Relaxed crystal structures

MgSiO3 (Pm-3m), relaxed in r2SCAN:
{"group": "Pm-3m", "cell": {"a": 3.488}, "sites": [["Mg", "1a", 0, 0, 0], ["Si", "1b", 0.5, 0.5, 0.5], ["O", "3c", 0, 0.5, 0.5]]}

Li2MgSiO4 (I-42m), relaxed in r2SCAN:
{"group": "I-42m", "cell": {"a": 4.361, "c": 8.468}, "sites": [["Mg", "2a", 0, 0, 0], ["Si", "2b", 0, 0, 0.5], ["Li", "4d", 0, 0.5, 0.25], ["O", "8i", 0.2829, 0.2829, 0.1111]]}

MgBeSiO4 (I-4), relaxed in r2SCAN:
{"group": "I-4", "cell": {"a": 4.445, "c": 7.224}, "sites": [["Si", "2a", 0, 0, 0], ["Mg", "2b", 0, 0, 0.5], ["Be", "2c", 0, 0.5, 0.25], ["O", "8g", 0.1723, 0.2563, 0.1215]]}

MgAlBO4 (I-4), relaxed in r2SCAN:
{"group": "I-4", "cell": {"a": 4.26, "c": 7.825}, "sites": [["B", "2a", 0, 0, 0], ["Mg", "2b", 0, 0, 0.5], ["Al", "2c", 0, 0.5, 0.25], ["O", "8g", 0.172, 0.2289, 0.11]]}

MgBeSiO4 (I-4), relaxed in r2SCAN:
{"group": "I-4", "cell": {"a": 4.434, "c": 7.429}, "sites": [["Be", "2a", 0, 0, 0], ["Mg", "2b", 0, 0, 0.5], ["Si", "2c", 0, 0.5, 0.25], ["O", "8g", 0.1742, 0.2609, 0.1215]]}

MgBe3O4 (P-43m), relaxed in r2SCAN:
{"group": "P-43m", "cell": {"a": 4.004}, "sites": [["Mg", "1a", 0, 0, 0], ["Be", "3c", 0, 0.5, 0.5], ["O", "4e", 0.2707, 0.2707, 0.2707]]}
